Relaxed surfaces of Sn2GeS3 (Pnma)

Miller indices refer to the conventional cell with roughly a = 32.9 Å, b = 3.9 Å, c = 4.4 Å. A slab's termination, or an adsorbate's site, needn't be the most stable one. Unless it was free, the lattice is the bulk crystal's, which may come from another functional.

A (100) slab (4 Ge, 12 S and 8 Sn atoms), relaxed in r2SCAN+rVV10 with the first 16 atoms held:
24
Lattice="3.8447 0 0 0 4.4513 0 0 0 44.4871" pbc="T T F"
Sn 0.961 1.65 12.33
S 2.884 4.354 12.709
S 0.961 2.134 14.931
Sn 2.884 3.88 15.305
Sn 0.961 0.571 17.986
S 2.884 2.317 18.36
S 0.961 0.097 20.582
Sn 2.884 2.801 20.961
Ge 0.961 1.656 23.526
S 2.884 0.116 23.823
S 0.961 2.342 25.854
Ge 2.884 3.882 26.151
Sn 0.961 0.575 28.715
S 2.884 2.323 29.095
S 0.961 0.092 31.317
Sn 2.884 2.797 31.691
Ge 0.961 0.528 7.17
S 2.884 2.087 7.435
S 0.961 4.324 9.467
Ge 2.884 2.769 9.745
Sn 0.961 1.681 34.369
S 2.884 4.376 34.744
S 0.961 2.156 36.936
Sn 2.884 3.912 37.31

A (100) slab (8 Ge, 24 S and 16 Sn atoms), relaxed in r2SCAN+rVV10 with the first 24 atoms held:
48
Lattice="3.8447 0 0 0 4.4513 0 0 0 77.2587" pbc="T T F"
Ge 0.961 1.656 23.526
S 2.884 0.116 23.823
S 0.961 2.342 25.854
Ge 2.884 3.882 26.151
Sn 0.961 0.575 28.715
S 2.884 2.323 29.095
S 0.961 0.092 31.317
Sn 2.884 2.797 31.691
Sn 0.961 1.654 34.372
S 2.884 4.359 34.746
S 0.961 2.129 36.968
Sn 2.884 3.876 37.347
Ge 0.961 0.569 39.912
S 2.884 2.11 40.209
S 0.961 4.335 42.239
Ge 2.884 2.795 42.537
Sn 0.961 1.65 45.101
S 2.884 4.354 45.48
S 0.961 2.134 47.703
Sn 2.884 3.88 48.076
Sn 0.961 0.571 50.758
S 2.884 2.317 51.131
S 0.961 0.097 53.354
Sn 2.884 2.801 53.733
Ge 0.961 0.538 7.177
S 2.884 2.098 7.442
S 0.961 4.334 9.474
Ge 2.884 2.779 9.752
Sn 0.961 1.658 12.341
S 2.884 4.364 12.712
S 0.961 2.141 14.939
Sn 2.884 3.887 15.306
Sn 0.961 0.58 17.99
S 2.884 2.325 18.357
S 0.961 0.102 20.584
Sn 2.884 2.808 20.957
Ge 0.961 1.646 56.296
S 2.884 0.109 56.595
S 0.961 2.335 58.622
Ge 2.884 3.872 58.92
Sn 0.961 0.574 61.486
S 2.884 2.32 61.858
S 0.961 0.093 64.085
Sn 2.884 2.799 64.45
Sn 0.961 1.691 67.135
S 2.884 4.386 67.512
S 0.961 2.167 69.702
Sn 2.884 3.923 70.078
